Relaxed surfaces of Pt3Ge2 (Pnma)

Miller indices refer to the conventional cell with roughly a = 12.2 Å, b = 7.5 Å, c = 6.9 Å. A slab's termination, or an adsorbate's site, needn't be the most stable one. Unless it was free, the lattice is the bulk crystal's, which may come from another functional.

A (102) slab (48 Ge and 72 Pt atoms), relaxed in RPBE:
120
Lattice="7.6832 0 0 0 25.9403 0 0 0 24.4042" pbc="T T F"
Ge 0.016 4.138 7.107
Ge 3.826 4.138 7.107
Ge 0.013 17.109 7.107
Ge 3.828 17.109 7.107
Ge 1.921 0.919 8.213
Ge 1.921 7.573 8.175
Ge 1.921 13.889 8.216
Ge 1.921 20.541 8.175
Pt 4.253 1.884 8.425
Pt 7.271 1.884 8.425
Pt 4.253 14.855 8.426
Pt 7.271 14.855 8.426
Pt 4.319 8.399 8.562
Pt 7.206 8.399 8.562
Pt 4.319 21.369 8.56
Pt 7.206 21.369 8.56
Pt 1.921 3.414 8.693
Pt 1.921 16.385 8.689
Pt 5.762 4.178 8.794
Pt 5.762 17.148 8.796
Pt 1.921 9.902 8.967
Pt 5.762 10.648 8.981
Pt 1.921 22.872 8.961
Pt 5.762 23.617 8.98
Pt 0.456 5.715 9.194
Pt 3.385 5.715 9.194
Pt 0.456 18.684 9.196
Pt 3.385 18.684 9.196
Pt 0.474 12.184 9.347
Pt 3.368 12.184 9.347
Pt 0.474 25.154 9.344
Pt 3.368 25.154 9.344
Ge 5.762 0.136 9.44
Ge 5.762 13.107 9.443
Ge 5.762 6.633 9.537
Ge 5.762 19.603 9.537
Ge 3.866 3.385 10.53
Ge 7.658 3.385 10.53
Ge 3.903 9.909 10.545
Ge 7.622 9.909 10.545
Ge 3.864 16.355 10.53
Ge 7.661 16.355 10.53
Ge 3.901 22.878 10.543
Ge 7.624 22.878 10.543
Ge 1.921 6.309 11.36
Ge 1.921 12.811 11.422
Ge 1.921 19.279 11.361
Ge 1.921 25.781 11.419
Pt 4.327 0.867 11.622
Pt 7.198 0.867 11.622
Pt 4.314 7.315 11.629
Pt 7.21 7.315 11.629
Pt 4.327 13.837 11.625
Pt 7.197 13.837 11.625
Pt 4.314 20.285 11.628
Pt 7.21 20.285 11.628
Pt 1.921 2.388 11.961
Pt 1.921 15.358 11.964
Pt 1.921 8.79 12.124
Pt 1.921 21.759 12.126
Pt 5.762 3.228 12.28
Pt 5.762 16.199 12.278
Pt 5.762 9.629 12.443
Pt 5.762 22.6 12.441
Pt 0.473 4.703 12.775
Pt 3.369 4.703 12.775
Pt 0.485 11.15 12.782
Pt 3.356 11.15 12.782
Pt 0.473 17.673 12.776
Pt 3.369 17.673 12.776
Pt 0.486 24.12 12.779
Pt 3.356 24.12 12.779
Ge 5.762 5.709 13.044
Ge 5.762 12.177 12.985
Ge 5.762 18.679 13.043
Ge 5.762 25.147 12.982
Ge 0.061 2.109 13.859
Ge 3.78 2.109 13.859
Ge 0.025 8.632 13.874
Ge 3.817 8.632 13.874
Ge 0.059 15.08 13.862
Ge 3.782 15.08 13.862
Ge 0.022 21.603 13.874
Ge 3.819 21.603 13.874
Ge 1.921 5.384 14.867
Ge 1.921 18.355 14.867
Ge 1.921 11.881 14.964
Ge 1.921 24.85 14.961
Pt 4.316 12.804 15.061
Pt 7.209 12.804 15.061
Pt 4.316 25.773 15.057
Pt 7.209 25.773 15.057
Pt 4.298 6.303 15.21
Pt 7.227 6.303 15.21
Pt 4.298 19.274 15.208
Pt 7.227 19.274 15.208
Pt 1.921 1.37 15.423
Pt 5.762 2.116 15.437
Pt 1.921 14.341 15.424
Pt 5.762 15.086 15.443
Pt 1.921 7.839 15.61
Pt 1.921 20.81 15.608
Pt 5.762 8.604 15.711
Pt 5.762 21.573 15.716
Pt 0.477 3.618 15.842
Pt 3.365 3.618 15.842
Pt 0.477 16.589 15.844
Pt 3.364 16.589 15.844
Pt 0.412 10.133 15.979
Pt 3.43 10.133 15.979
Pt 0.412 23.103 15.979
Pt 3.43 23.103 15.979
Ge 5.762 4.445 16.229
Ge 5.762 11.099 16.192
Ge 5.762 17.417 16.229
Ge 5.762 24.069 16.189
Ge 3.857 7.879 17.297
Ge 7.667 7.879 17.297
Ge 3.855 20.849 17.297
Ge 7.67 20.849 17.297

A (102) slab with H added as an adsorbate (48 Ge, 1 H and 72 Pt atoms), relaxed in RPBE with the first 84 atoms held:
121
Lattice="7.6832 0 0 0 25.9403 0 0 0 24.4042" pbc="T T F"
Ge 0.016 4.138 5.857
Ge 3.826 4.138 5.857
Ge 0.013 17.109 5.857
Ge 3.828 17.109 5.857
Ge 1.921 7.573 6.925
Ge 1.921 20.541 6.925
Ge 1.921 0.919 6.963
Ge 1.921 13.889 6.966
Pt 4.253 1.884 7.175
Pt 7.271 1.884 7.175
Pt 4.253 14.855 7.176
Pt 7.271 14.855 7.176
Pt 4.319 8.399 7.312
Pt 7.206 8.399 7.312
Pt 4.319 21.369 7.31
Pt 7.206 21.369 7.31
Pt 1.921 3.414 7.443
Pt 1.921 16.385 7.439
Pt 5.762 4.178 7.544
Pt 5.762 17.148 7.546
Pt 1.921 9.902 7.717
Pt 5.762 10.648 7.731
Pt 1.921 22.872 7.711
Pt 5.762 23.617 7.73
Pt 0.456 5.715 7.944
Pt 3.385 5.715 7.944
Pt 0.456 18.684 7.946
Pt 3.385 18.684 7.946
Pt 0.474 12.184 8.097
Pt 3.368 12.184 8.097
Pt 0.474 25.154 8.094
Pt 3.368 25.154 8.094
Ge 5.762 0.136 8.19
Ge 5.762 13.107 8.193
Ge 5.762 6.633 8.287
Ge 5.762 19.603 8.287
Ge 3.866 3.385 9.28
Ge 7.658 3.385 9.28
Ge 3.903 9.909 9.295
Ge 7.622 9.909 9.295
Ge 3.864 16.355 9.28
Ge 7.661 16.355 9.28
Ge 3.901 22.878 9.293
Ge 7.624 22.878 9.293
Ge 1.921 6.309 10.11
Ge 1.921 19.279 10.111
Ge 1.921 12.811 10.172
Ge 1.921 25.781 10.169
Pt 4.327 0.867 10.372
Pt 7.198 0.867 10.372
Pt 4.314 7.315 10.379
Pt 7.21 7.315 10.379
Pt 4.327 13.837 10.375
Pt 7.197 13.837 10.375
Pt 4.314 20.285 10.378
Pt 7.21 20.285 10.378
Pt 1.921 2.388 10.711
Pt 1.921 15.358 10.714
Pt 1.921 8.79 10.874
Pt 1.921 21.759 10.876
Pt 5.762 3.228 11.03
Pt 5.762 16.199 11.028
Pt 5.762 9.629 11.193
Pt 5.762 22.6 11.191
Pt 0.473 4.703 11.525
Pt 3.369 4.703 11.525
Pt 0.485 11.15 11.532
Pt 3.356 11.15 11.532
Pt 0.473 17.673 11.526
Pt 3.369 17.673 11.526
Pt 0.486 24.12 11.529
Pt 3.356 24.12 11.529
Ge 5.762 12.177 11.735
Ge 5.762 25.147 11.732
Ge 5.762 5.709 11.794
Ge 5.762 18.679 11.793
Ge 0.061 2.109 12.609
Ge 3.78 2.109 12.609
Ge 0.025 8.632 12.624
Ge 3.817 8.632 12.624
Ge 0.059 15.08 12.612
Ge 3.782 15.08 12.612
Ge 0.022 21.603 12.624
Ge 3.819 21.603 12.624
Ge 1.921 5.432 13.589
Ge 1.921 18.361 13.616
Ge 1.921 11.879 13.719
Ge 1.921 24.844 13.701
Pt 4.312 12.809 13.806
Pt 7.213 12.809 13.806
Pt 4.312 25.784 13.806
Pt 7.213 25.784 13.806
Pt 4.296 6.312 13.945
Pt 7.228 6.312 13.945
Pt 4.298 19.28 13.96
Pt 7.227 19.28 13.96
Pt 1.921 1.355 14.192
Pt 5.762 2.149 14.157
Pt 1.921 14.344 14.171
Pt 5.762 15.092 14.187
Pt 1.921 20.82 14.339
Pt 1.921 7.859 14.357
Pt 5.762 8.609 14.457
Pt 5.762 21.576 14.476
Pt 0.459 3.674 14.61
Pt 3.383 3.674 14.61
Pt 0.475 16.596 14.588
Pt 3.367 16.596 14.588
Pt 0.402 10.142 14.737
Pt 3.44 10.142 14.737
Pt 0.405 23.113 14.728
Pt 3.437 23.113 14.728
Ge 5.762 24.08 14.932
Ge 5.762 4.477 15.022
Ge 5.762 11.115 14.953
Ge 5.762 17.422 14.986
H 1.921 2.914 15.401
Ge 3.858 7.895 16.049
Ge 7.667 7.895 16.049
Ge 3.844 20.859 16.047
Ge 7.681 20.859 16.047

A (102) slab with H added as an adsorbate (48 Ge, 1 H and 72 Pt atoms), relaxed in RPBE with the first 84 atoms held:
121
Lattice="7.6832 0 0 0 25.9403 0 0 0 24.4042" pbc="T T F"
Ge 0.016 4.138 5.857
Ge 3.826 4.138 5.857
Ge 0.013 17.109 5.857
Ge 3.828 17.109 5.857
Ge 1.921 7.573 6.925
Ge 1.921 20.541 6.925
Ge 1.921 0.919 6.963
Ge 1.921 13.889 6.966
Pt 4.253 1.884 7.175
Pt 7.271 1.884 7.175
Pt 4.253 14.855 7.176
Pt 7.271 14.855 7.176
Pt 4.319 8.399 7.312
Pt 7.206 8.399 7.312
Pt 4.319 21.369 7.31
Pt 7.206 21.369 7.31
Pt 1.921 3.414 7.443
Pt 1.921 16.385 7.439
Pt 5.762 4.178 7.544
Pt 5.762 17.148 7.546
Pt 1.921 9.902 7.717
Pt 5.762 10.648 7.731
Pt 1.921 22.872 7.711
Pt 5.762 23.617 7.73
Pt 0.456 5.715 7.944
Pt 3.385 5.715 7.944
Pt 0.456 18.684 7.946
Pt 3.385 18.684 7.946
Pt 0.474 12.184 8.097
Pt 3.368 12.184 8.097
Pt 0.474 25.154 8.094
Pt 3.368 25.154 8.094
Ge 5.762 0.136 8.19
Ge 5.762 13.107 8.193
Ge 5.762 6.633 8.287
Ge 5.762 19.603 8.287
Ge 3.866 3.385 9.28
Ge 7.658 3.385 9.28
Ge 3.903 9.909 9.295
Ge 7.622 9.909 9.295
Ge 3.864 16.355 9.28
Ge 7.661 16.355 9.28
Ge 3.901 22.878 9.293
Ge 7.624 22.878 9.293
Ge 1.921 6.309 10.11
Ge 1.921 19.279 10.111
Ge 1.921 12.811 10.172
Ge 1.921 25.781 10.169
Pt 4.327 0.867 10.372
Pt 7.198 0.867 10.372
Pt 4.314 7.315 10.379
Pt 7.21 7.315 10.379
Pt 4.327 13.837 10.375
Pt 7.197 13.837 10.375
Pt 4.314 20.285 10.378
Pt 7.21 20.285 10.378
Pt 1.921 2.388 10.711
Pt 1.921 15.358 10.714
Pt 1.921 8.79 10.874
Pt 1.921 21.759 10.876
Pt 5.762 3.228 11.03
Pt 5.762 16.199 11.028
Pt 5.762 9.629 11.193
Pt 5.762 22.6 11.191
Pt 0.473 4.703 11.525
Pt 3.369 4.703 11.525
Pt 0.485 11.15 11.532
Pt 3.356 11.15 11.532
Pt 0.473 17.673 11.526
Pt 3.369 17.673 11.526
Pt 0.486 24.12 11.529
Pt 3.356 24.12 11.529
Ge 5.762 12.177 11.735
Ge 5.762 25.147 11.732
Ge 5.762 5.709 11.794
Ge 5.762 18.679 11.793
Ge 0.061 2.109 12.609
Ge 3.78 2.109 12.609
Ge 0.025 8.632 12.624
Ge 3.817 8.632 12.624
Ge 0.059 15.08 12.612
Ge 3.782 15.08 12.612
Ge 0.022 21.603 12.624
Ge 3.819 21.603 12.624
Ge 1.91 5.42 13.607
Ge 1.924 18.362 13.616
Ge 1.917 11.88 13.717
Ge 1.936 24.836 13.71
Pt 4.311 12.809 13.807
Pt 7.209 12.808 13.805
Pt 4.317 25.772 13.803
Pt 7.243 25.786 13.798
Pt 7.228 6.323 13.944
Pt 4.292 6.289 13.952
Pt 4.303 19.28 13.96
Pt 7.233 19.279 13.957
Pt 5.767 2.123 14.167
Pt 1.92 14.343 14.172
Pt 5.762 15.092 14.188
Pt 1.915 1.366 14.251
Pt 1.927 20.821 14.345
Pt 1.92 7.857 14.355
Pt 5.75 8.609 14.451
Pt 5.771 21.576 14.474
Pt 0.454 3.655 14.572
Pt 3.391 3.678 14.623
Pt 0.477 16.596 14.587
Pt 3.368 16.596 14.588
Pt 0.396 10.14 14.735
Pt 3.433 10.143 14.735
Pt 0.413 23.111 14.734
Pt 3.448 23.106 14.738
Ge 5.778 24.083 14.926
Ge 5.786 4.462 14.998
Ge 5.757 11.113 14.954
Ge 5.765 17.422 14.983
H 2.714 2.386 15.51
Ge 3.855 7.886 16.045
Ge 7.664 7.896 16.047
Ge 0.001 20.853 16.047
Ge 3.856 20.851 16.048

A (102) slab with H added as an adsorbate (48 Ge, 1 H and 72 Pt atoms), relaxed in RPBE with the first 84 atoms held:
121
Lattice="7.6832 0 0 0 25.9403 0 0 0 24.4042" pbc="T T F"
Ge 0.016 4.138 5.857
Ge 3.826 4.138 5.857
Ge 0.013 17.109 5.857
Ge 3.828 17.109 5.857
Ge 1.921 7.573 6.925
Ge 1.921 20.541 6.925
Ge 1.921 0.919 6.963
Ge 1.921 13.889 6.966
Pt 4.253 1.884 7.175
Pt 7.271 1.884 7.175
Pt 4.253 14.855 7.176
Pt 7.271 14.855 7.176
Pt 4.319 8.399 7.312
Pt 7.206 8.399 7.312
Pt 4.319 21.369 7.31
Pt 7.206 21.369 7.31
Pt 1.921 3.414 7.443
Pt 1.921 16.385 7.439
Pt 5.762 4.178 7.544
Pt 5.762 17.148 7.546
Pt 1.921 9.902 7.717
Pt 5.762 10.648 7.731
Pt 1.921 22.872 7.711
Pt 5.762 23.617 7.73
Pt 0.456 5.715 7.944
Pt 3.385 5.715 7.944
Pt 0.456 18.684 7.946
Pt 3.385 18.684 7.946
Pt 0.474 12.184 8.097
Pt 3.368 12.184 8.097
Pt 0.474 25.154 8.094
Pt 3.368 25.154 8.094
Ge 5.762 0.136 8.19
Ge 5.762 13.107 8.193
Ge 5.762 6.633 8.287
Ge 5.762 19.603 8.287
Ge 3.866 3.385 9.28
Ge 7.658 3.385 9.28
Ge 3.903 9.909 9.295
Ge 7.622 9.909 9.295
Ge 3.864 16.355 9.28
Ge 7.661 16.355 9.28
Ge 3.901 22.878 9.293
Ge 7.624 22.878 9.293
Ge 1.921 6.309 10.11
Ge 1.921 19.279 10.111
Ge 1.921 12.811 10.172
Ge 1.921 25.781 10.169
Pt 4.327 0.867 10.372
Pt 7.198 0.867 10.372
Pt 4.314 7.315 10.379
Pt 7.21 7.315 10.379
Pt 4.327 13.837 10.375
Pt 7.197 13.837 10.375
Pt 4.314 20.285 10.378
Pt 7.21 20.285 10.378
Pt 1.921 2.388 10.711
Pt 1.921 15.358 10.714
Pt 1.921 8.79 10.874
Pt 1.921 21.759 10.876
Pt 5.762 3.228 11.03
Pt 5.762 16.199 11.028
Pt 5.762 9.629 11.193
Pt 5.762 22.6 11.191
Pt 0.473 4.703 11.525
Pt 3.369 4.703 11.525
Pt 0.485 11.15 11.532
Pt 3.356 11.15 11.532
Pt 0.473 17.673 11.526
Pt 3.369 17.673 11.526
Pt 0.486 24.12 11.529
Pt 3.356 24.12 11.529
Ge 5.762 12.177 11.735
Ge 5.762 25.147 11.732
Ge 5.762 5.709 11.794
Ge 5.762 18.679 11.793
Ge 0.061 2.109 12.609
Ge 3.78 2.109 12.609
Ge 0.025 8.632 12.624
Ge 3.817 8.632 12.624
Ge 0.059 15.08 12.612
Ge 3.782 15.08 12.612
Ge 0.022 21.603 12.624
Ge 3.819 21.603 12.624
Ge 1.921 5.383 13.619
Ge 1.921 18.342 13.602
Ge 1.921 11.878 13.712
Ge 1.921 24.834 13.716
Pt 4.335 12.838 13.816
Pt 7.19 12.838 13.816
Pt 4.316 25.762 13.813
Pt 7.208 25.762 13.813
Pt 4.297 6.301 13.961
Pt 7.228 6.301 13.961
Pt 4.316 19.237 13.978
Pt 7.209 19.237 13.978
Pt 1.921 1.358 14.166
Pt 5.762 2.112 14.181
Pt 1.921 14.318 14.175
Pt 5.762 15.143 14.244
Pt 1.921 7.849 14.336
Pt 1.921 20.783 14.31
Pt 5.762 8.598 14.477
Pt 5.762 21.555 14.475
Pt 0.477 3.614 14.591
Pt 3.364 3.614 14.591
Pt 0.492 16.573 14.579
Pt 3.35 16.573 14.579
Pt 0.401 10.144 14.719
Pt 3.44 10.144 14.719
Pt 0.418 23.078 14.733
Pt 3.424 23.078 14.733
Ge 5.762 11.103 14.945
Ge 5.762 24.048 14.935
Ge 5.762 4.443 14.982
Ge 5.762 17.444 15.227
Ge 3.845 7.883 16.042
Ge 7.68 7.883 16.042
Ge 3.85 20.788 16.03
Ge 7.675 20.788 16.03
H 5.762 17.704 16.771

A (001) slab (32 Ge and 48 Pt atoms), relaxed in RPBE:
80
Lattice="7.6832 0 0 0 12.4848 0 0 0 30.046" pbc="T T F"
Ge 0.048 3.134 7.155
Ge 3.793 3.134 7.155
Pt 5.762 3.466 8.695
Pt 1.921 2.754 8.834
Ge 1.921 0.173 9.043
Pt 4.249 1.177 8.981
Pt 7.276 1.177 8.981
Pt 0.384 5.076 8.969
Pt 3.458 5.076 8.969
Ge 5.762 6.071 9.03
Ge 1.921 6.448 10.47
Ge 5.762 12.252 10.466
Ge 3.868 3.136 10.633
Ge 7.657 3.136 10.633
Pt 4.314 7.387 10.64
Pt 7.211 7.387 10.64
Pt 0.472 11.333 10.634
Pt 3.369 11.333 10.634
Pt 1.921 8.97 10.72
Pt 5.762 9.745 10.732
Pt 1.921 2.68 12.296
Pt 5.762 3.564 12.335
Ge 0.008 9.358 12.318
Ge 3.833 9.358 12.318
Ge 1.921 0.088 12.375
Pt 4.326 1.12 12.367
Pt 7.199 1.12 12.367
Pt 0.483 5.122 12.384
Pt 3.359 5.122 12.384
Ge 5.762 6.16 12.386
Ge 0.017 3.108 14.117
Ge 3.825 3.108 14.117
Ge 1.921 6.34 14.143
Pt 4.306 7.384 14.13
Pt 7.218 7.384 14.13
Pt 0.464 11.352 14.118
Pt 3.377 11.352 14.118
Ge 5.762 12.399 14.14
Pt 1.921 8.935 14.217
Pt 5.762 9.802 14.195
Pt 5.762 3.549 15.829
Ge 1.921 0.085 15.906
Pt 4.306 1.133 15.928
Pt 7.219 1.133 15.928
Pt 1.921 2.683 15.851
Pt 0.465 5.101 15.916
Pt 3.377 5.101 15.916
Ge 5.762 6.145 15.903
Ge 3.858 9.377 15.929
Ge 7.666 9.377 15.929
Ge 3.85 3.127 17.728
Ge 7.675 3.127 17.728
Ge 1.921 6.325 17.66
Pt 4.324 7.363 17.662
Pt 7.201 7.363 17.662
Pt 1.921 8.921 17.711
Pt 0.484 11.365 17.679
Pt 3.358 11.365 17.679
Ge 5.762 12.397 17.671
Pt 5.762 9.805 17.75
Pt 1.921 2.74 19.314
Pt 5.762 3.515 19.326
Pt 4.314 1.152 19.412
Pt 7.211 1.152 19.412
Pt 0.472 5.097 19.406
Pt 3.369 5.097 19.406
Ge 0.026 9.348 19.413
Ge 3.815 9.348 19.413
Ge 1.921 0.233 19.58
Ge 5.762 6.037 19.576
Ge 1.921 6.414 21.016
Ge 5.762 12.312 21.003
Pt 4.226 7.409 21.077
Pt 7.299 7.409 21.077
Pt 0.407 11.308 21.065
Pt 3.434 11.308 21.065
Pt 5.762 9.73 21.212
Pt 1.921 9.018 21.351
Ge 3.89 9.351 22.891
Ge 7.635 9.351 22.891

A (001) slab with H added as an adsorbate (32 Ge, 1 H and 48 Pt atoms), relaxed in RPBE with the first 69 atoms held:
81
Lattice="7.6832 0 0 0 12.4848 0 0 0 30.046" pbc="T T F"
Ge 0.048 3.134 5.905
Ge 3.793 3.134 5.905
Pt 5.762 3.466 7.445
Pt 1.921 2.754 7.584
Pt 4.249 1.177 7.731
Pt 7.276 1.177 7.731
Pt 0.384 5.076 7.719
Pt 3.458 5.076 7.719
Ge 1.921 0.173 7.793
Ge 5.762 6.071 7.78
Ge 1.921 6.448 9.22
Ge 5.762 12.252 9.216
Ge 3.868 3.136 9.383
Ge 7.657 3.136 9.383
Pt 4.314 7.387 9.39
Pt 7.211 7.387 9.39
Pt 0.472 11.333 9.384
Pt 3.369 11.333 9.384
Pt 1.921 8.97 9.47
Pt 5.762 9.745 9.482
Pt 1.921 2.68 11.046
Ge 1.921 0.088 11.125
Pt 4.326 1.12 11.117
Pt 7.199 1.12 11.117
Pt 5.762 3.564 11.085
Pt 0.483 5.122 11.134
Pt 3.359 5.122 11.134
Ge 5.762 6.16 11.136
Ge 0.008 9.358 11.068
Ge 3.833 9.358 11.068
Ge 0.017 3.108 12.867
Ge 3.825 3.108 12.867
Ge 1.921 6.34 12.893
Pt 4.306 7.384 12.88
Pt 7.218 7.384 12.88
Pt 5.762 9.802 12.945
Pt 0.464 11.352 12.868
Pt 3.377 11.352 12.868
Ge 5.762 12.399 12.89
Pt 1.921 8.935 12.967
Pt 1.921 2.683 14.601
Pt 5.762 3.549 14.579
Ge 1.921 0.085 14.656
Pt 4.306 1.133 14.678
Pt 7.219 1.133 14.678
Pt 0.465 5.101 14.666
Pt 3.377 5.101 14.666
Ge 5.762 6.145 14.653
Ge 3.858 9.377 14.679
Ge 7.666 9.377 14.679
Ge 1.921 6.325 16.41
Pt 4.324 7.363 16.412
Pt 7.201 7.363 16.412
Pt 0.484 11.365 16.429
Pt 3.358 11.365 16.429
Ge 5.762 12.397 16.421
Ge 3.85 3.127 16.478
Ge 7.675 3.127 16.478
Pt 1.921 8.921 16.461
Pt 5.762 9.805 16.5
Pt 1.921 2.74 18.064
Pt 4.314 1.152 18.162
Pt 7.211 1.152 18.162
Pt 0.472 5.097 18.156
Pt 3.369 5.097 18.156
Ge 0.026 9.348 18.163
Ge 3.815 9.348 18.163
Ge 1.921 0.233 18.33
Ge 5.762 6.037 18.326
Pt 5.762 3.52 18.077
Ge 5.762 12.279 19.727
Pt 4.251 7.42 19.776
Pt 7.274 7.42 19.776
Pt 0.432 11.282 19.812
Pt 3.41 11.282 19.812
Ge 1.921 6.271 19.955
Pt 5.762 9.748 20.034
Pt 1.921 8.932 20.054
H 1.921 5.463 21.291
Ge 3.85 9.294 21.635
Ge 7.675 9.294 21.634

A (001) slab with H added as an adsorbate (32 Ge, 1 H and 48 Pt atoms), relaxed in RPBE with the first 69 atoms held:
81
Lattice="7.6832 0 0 0 12.4848 0 0 0 30.046" pbc="T T F"
Ge 0.048 3.134 5.905
Ge 3.793 3.134 5.905
Pt 5.762 3.466 7.445
Pt 1.921 2.754 7.584
Pt 4.249 1.177 7.731
Pt 7.276 1.177 7.731
Pt 0.384 5.076 7.719
Pt 3.458 5.076 7.719
Ge 1.921 0.173 7.793
Ge 5.762 6.071 7.78
Ge 1.921 6.448 9.22
Ge 5.762 12.252 9.216
Ge 3.868 3.136 9.383
Ge 7.657 3.136 9.383
Pt 4.314 7.387 9.39
Pt 7.211 7.387 9.39
Pt 0.472 11.333 9.384
Pt 3.369 11.333 9.384
Pt 1.921 8.97 9.47
Pt 5.762 9.745 9.482
Pt 1.921 2.68 11.046
Ge 1.921 0.088 11.125
Pt 4.326 1.12 11.117
Pt 7.199 1.12 11.117
Pt 5.762 3.564 11.085
Pt 0.483 5.122 11.134
Pt 3.359 5.122 11.134
Ge 5.762 6.16 11.136
Ge 0.008 9.358 11.068
Ge 3.833 9.358 11.068
Ge 0.017 3.108 12.867
Ge 3.825 3.108 12.867
Ge 1.921 6.34 12.893
Pt 4.306 7.384 12.88
Pt 7.218 7.384 12.88
Pt 5.762 9.802 12.945
Pt 0.464 11.352 12.868
Pt 3.377 11.352 12.868
Ge 5.762 12.399 12.89
Pt 1.921 8.935 12.967
Pt 1.921 2.683 14.601
Pt 5.762 3.549 14.579
Ge 1.921 0.085 14.656
Pt 4.306 1.133 14.678
Pt 7.219 1.133 14.678
Pt 0.465 5.101 14.666
Pt 3.377 5.101 14.666
Ge 5.762 6.145 14.653
Ge 3.858 9.377 14.679
Ge 7.666 9.377 14.679
Ge 1.921 6.325 16.41
Pt 4.324 7.363 16.412
Pt 7.201 7.363 16.412
Pt 0.484 11.365 16.429
Pt 3.358 11.365 16.429
Ge 5.762 12.397 16.421
Ge 3.85 3.127 16.478
Ge 7.675 3.127 16.478
Pt 1.921 8.921 16.461
Pt 5.762 9.805 16.5
Pt 1.921 2.74 18.064
Pt 4.314 1.152 18.162
Pt 7.211 1.152 18.162
Pt 0.472 5.097 18.156
Pt 3.369 5.097 18.156
Ge 0.026 9.348 18.163
Ge 3.815 9.348 18.163
Ge 1.921 0.233 18.33
Ge 5.762 6.037 18.326
Pt 5.762 3.515 18.08
Ge 1.921 6.407 19.783
Pt 4.243 7.415 19.82
Pt 7.282 7.415 19.82
Pt 5.762 9.851 19.792
Ge 5.762 12.432 19.867
Pt 0.425 11.38 19.968
Pt 3.417 11.379 19.968
Pt 1.921 8.986 20.056
H 1.921 11.799 20.832
Ge 3.969 9.306 21.594
Ge 7.556 9.306 21.594
